Relaxed structures: Fm-3m NaF(100) on I4/mmm KrF2(112)

7 cells of NaF(100) on 3 of KrF2(112), with [013] along [1-31]; the film is strained by +4.8% and −3.2% in the plane and +0.1% along its normal. The learned potential PET-MAD placed the film on the substrate, for up to three pairs of terminations. DFT then relaxed up to 6 Å on each side of the interface, with the rest of the substrate held and the rest of the film rigid, and the same atoms of each slab alone.

The interface (110 F, 27 Kr and 56 Na atoms), relaxed in r2SCAN+rVV10:
193
Lattice="4.3079 5.6766 0 -8.6158 5.6766 0 0 0 51.84" pbc="T T F"
F -5.305 5.753 6.53
F -0.997 5.753 6.53
F 3.311 5.753 6.53
Kr -6.69 5.755 7.816
Kr -2.382 5.755 7.816
Kr 1.926 5.755 7.816
F -3.17 2.919 8.88
F 1.138 2.919 8.88
F -3.17 8.595 8.88
F -8.088 5.751 9.118
F -3.78 5.751 9.118
F 0.528 5.751 9.118
Kr -0.226 2.903 10.229
Kr -4.534 8.58 10.229
Kr -0.226 8.58 10.229
F -5.773 5.732 11.054
F -1.465 5.732 11.054
F 2.843 5.732 11.054
F -1.576 2.885 11.564
F -5.884 8.562 11.564
F -1.576 8.562 11.564
Kr -7.067 5.705 12.456
Kr -2.759 5.705 12.456
Kr 1.549 5.705 12.456
F -3.6 2.838 13.466
F 0.708 2.838 13.466
F -3.6 8.515 13.466
F -8.354 5.677 13.857
F -4.047 5.677 13.857
F 0.261 5.677 13.857
Kr -0.734 2.838 14.729
Kr -5.042 8.515 14.729
Kr -0.735 8.515 14.729
F -6.038 5.677 15.601
F -1.73 5.677 15.601
F 2.578 5.677 15.601
F -2.176 2.838 15.992
F 2.131 2.838 15.992
F -2.176 8.515 15.992
Kr -7.48 5.677 16.864
Kr -3.172 5.677 16.864
Kr 1.136 5.677 16.864
F -4.168 2.838 17.736
F 0.14 2.838 17.736
F -4.168 8.515 17.736
F -4.614 5.677 18.127
F -0.306 5.677 18.127
F 4.001 5.677 18.127
Kr -1.302 2.838 18.999
Kr -5.61 8.515 18.999
Kr -1.302 8.515 18.999
F -6.606 5.677 19.872
F -2.298 5.677 19.872
F 2.01 5.677 19.872
F -2.744 2.838 20.262
F 1.564 2.838 20.262
F -2.744 8.515 20.262
Kr -7.978 5.653 21.186
Kr -3.69 5.652 21.174
Kr 0.61 5.656 21.166
F -0.39 2.799 22.012
F -4.72 8.459 22.085
F -0.411 8.477 22.115
F -0.795 5.631 22.444
F -5.077 5.629 22.473
F 3.582 5.63 22.507
Kr -1.787 2.76 23.297
Kr -6.14 8.464 23.348
Kr -1.847 8.487 23.364
F 1.555 5.59 24.245
F -2.715 5.705 24.287
F -6.968 5.665 24.505
F -3.168 2.725 24.595
F 1.056 2.791 24.615
F -3.277 8.51 24.606
Kr -4.063 5.341 25.596
Kr 0.174 5.677 25.574
Kr -8.468 5.684 25.679
F 2.923 5.688 26.798
F -5.387 4.863 26.878
F -1.208 5.776 26.877
Na -0.78 6.749 29.149
F -0.124 1.497 29.167
F -3.226 2.287 29.156
Na 1.706 2.713 29.208
Na -1.379 3.522 29.194
Na -4.497 4.327 29.178
F 0.487 4.718 29.152
Na -7.515 5.135 29.25
F -2.653 5.543 29.177
Na 2.34 5.944 29.164
F -5.707 6.399 29.25
F -2.018 8.783 29.2
F -5.044 9.584 29.205
Na -3.848 7.572 29.27
Na -0.151 1.498 31.475
Na -3.232 2.298 31.455
F 1.69 2.72 31.493
F -1.384 3.523 31.468
F -4.464 4.328 31.477
Na 0.466 4.744 31.463
F -7.537 5.141 31.506
Na -2.619 5.541 31.479
F 2.314 5.957 31.467
Na -5.694 6.364 31.512
F -0.771 6.755 31.459
F -3.842 7.573 31.517
Na -1.993 8.784 31.492
Na -5.077 9.606 31.495
F -0.156 1.496 33.769
F -3.232 2.303 33.759
Na 1.688 2.715 33.776
Na -1.385 3.521 33.764
Na -4.46 4.329 33.77
F 0.46 4.741 33.764
Na -7.54 5.144 33.78
F -2.615 5.545 33.769
Na 2.306 5.957 33.765
F -5.693 6.359 33.782
Na -0.768 6.762 33.764
Na -3.845 7.576 33.784
F -1.997 8.79 33.776
F -5.08 9.606 33.778
Na -0.154 1.494 36.057
Na -3.232 2.305 36.057
F 1.692 2.711 36.057
F -1.385 3.522 36.057
F -4.462 4.332 36.057
Na 0.461 4.738 36.057
F -7.539 5.143 36.057
Na -2.616 5.549 36.057
F 2.307 5.954 36.057
Na -5.693 6.36 36.057
F -0.77 6.765 36.057
F -3.847 7.576 36.057
Na -2.001 8.793 36.057
Na -5.078 9.604 36.057
F -0.154 1.494 38.331
F -3.232 2.305 38.331
Na 1.692 2.711 38.331
Na -1.385 3.522 38.331
Na -4.462 4.332 38.331
F 0.461 4.738 38.331
Na -7.539 5.143 38.331
F -2.616 5.549 38.331
Na 2.307 5.954 38.331
F -5.693 6.36 38.331
Na -0.77 6.765 38.331
Na -3.847 7.576 38.331
F -2.001 8.793 38.331
F -5.078 9.604 38.331
Na -0.154 1.494 40.605
Na -3.232 2.305 40.605
F 1.692 2.711 40.605
F -1.385 3.522 40.605
F -4.462 4.332 40.605
Na 0.461 4.738 40.605
F -7.539 5.143 40.605
Na -2.616 5.549 40.605
F 2.307 5.954 40.605
Na -5.693 6.36 40.605
F -0.77 6.765 40.605
F -3.847 7.576 40.605
Na -2.001 8.793 40.605
Na -5.078 9.604 40.605
F -0.148 1.498 42.889
F -3.225 2.308 42.889
Na 1.697 2.714 42.894
Na -1.38 3.525 42.894
Na -4.457 4.335 42.894
F 0.467 4.741 42.889
Na -7.535 5.146 42.894
F -2.61 5.552 42.889
Na 2.312 5.957 42.894
F -5.687 6.363 42.889
Na -0.765 6.768 42.894
Na -3.842 7.579 42.894
F -1.994 8.796 42.889
F -5.071 9.607 42.889
Na -0.155 1.493 45.164
Na -3.232 2.304 45.164
F 1.692 2.709 45.198
F -1.385 3.52 45.198
F -4.462 4.331 45.198
Na 0.46 4.737 45.164
F -7.539 5.142 45.198
Na -2.617 5.548 45.164
F 2.308 5.953 45.198
Na -5.694 6.359 45.164
F -0.769 6.764 45.198
F -3.846 7.575 45.198
Na -2.002 8.791 45.164
Na -5.079 9.602 45.164

The strained slab of Fm-3m NaF(100) alone (56 F and 56 Na atoms), relaxed in r2SCAN+rVV10:
112
Lattice="4.3079 5.6766 0 -8.6158 5.6766 0 0 0 30.24" pbc="T T F"
F -0.167 1.48 7.108
F -3.243 2.294 7.11
Na 1.68 2.699 7.144
Na -1.398 3.509 7.143
Na -4.474 4.321 7.145
F 0.449 4.725 7.11
Na -7.552 5.131 7.138
F -2.628 5.538 7.112
Na 2.294 5.941 7.143
F -5.705 6.348 7.111
Na -0.783 6.754 7.143
Na -3.86 7.565 7.144
F -2.012 8.781 7.11
F -5.09 9.592 7.111
Na -0.164 1.477 9.413
Na -3.244 2.294 9.416
F 1.68 2.698 9.422
F -1.396 3.509 9.422
F -4.475 4.322 9.422
Na 0.448 4.726 9.417
F -7.552 5.134 9.42
Na -2.629 5.539 9.417
F 2.294 5.943 9.423
Na -5.705 6.348 9.418
F -0.783 6.754 9.421
F -3.859 7.567 9.423
Na -2.014 8.783 9.416
Na -5.091 9.594 9.42
F -0.166 1.485 11.708
F -3.244 2.297 11.707
Na 1.68 2.701 11.709
Na -1.396 3.511 11.707
Na -4.474 4.323 11.707
F 0.45 4.729 11.708
Na -7.551 5.133 11.708
F -2.627 5.54 11.706
Na 2.296 5.945 11.707
F -5.704 6.35 11.707
Na -0.781 6.755 11.706
Na -3.858 7.565 11.708
F -2.012 8.784 11.706
F -5.089 9.596 11.707
Na -0.164 1.486 13.992
Na -3.242 2.297 13.992
F 1.682 2.703 13.992
F -1.395 3.514 13.992
F -4.472 4.324 13.992
Na 0.451 4.73 13.992
F -7.549 5.135 13.992
Na -2.626 5.541 13.992
F 2.297 5.946 13.992
Na -5.703 6.352 13.992
F -0.78 6.757 13.992
F -3.857 7.568 13.992
Na -2.011 8.785 13.992
Na -5.088 9.596 13.992
F -0.164 1.486 16.266
F -3.242 2.297 16.266
Na 1.682 2.703 16.266
Na -1.395 3.514 16.266
Na -4.472 4.324 16.266
F 0.451 4.73 16.266
Na -7.549 5.135 16.266
F -2.626 5.541 16.266
Na 2.297 5.946 16.266
F -5.703 6.352 16.266
Na -0.78 6.757 16.266
Na -3.857 7.568 16.266
F -2.011 8.785 16.266
F -5.088 9.596 16.266
Na -0.164 1.486 18.54
Na -3.242 2.297 18.54
F 1.682 2.703 18.54
F -1.395 3.514 18.54
F -4.472 4.324 18.54
Na 0.451 4.73 18.54
F -7.549 5.135 18.54
Na -2.626 5.541 18.54
F 2.297 5.946 18.54
Na -5.703 6.352 18.54
F -0.78 6.757 18.54
F -3.857 7.568 18.54
Na -2.011 8.785 18.54
Na -5.088 9.596 18.54
F -0.158 1.49 20.824
F -3.235 2.3 20.824
Na 1.687 2.706 20.829
Na -1.39 3.517 20.829
Na -4.468 4.327 20.829
F 0.457 4.733 20.824
Na -7.545 5.138 20.829
F -2.62 5.544 20.824
Na 2.302 5.949 20.829
F -5.697 6.355 20.824
Na -0.775 6.76 20.829
Na -3.852 7.571 20.829
F -2.004 8.788 20.824
F -5.081 9.599 20.824
Na -0.166 1.485 23.099
Na -3.243 2.296 23.099
F 1.682 2.701 23.132
F -1.395 3.512 23.132
F -4.472 4.323 23.132
Na 0.45 4.729 23.099
F -7.549 5.134 23.132
Na -2.627 5.54 23.099
F 2.298 5.945 23.132
Na -5.704 6.351 23.099
F -0.779 6.756 23.132
F -3.857 7.567 23.132
Na -2.012 8.783 23.099
Na -5.089 9.594 23.099
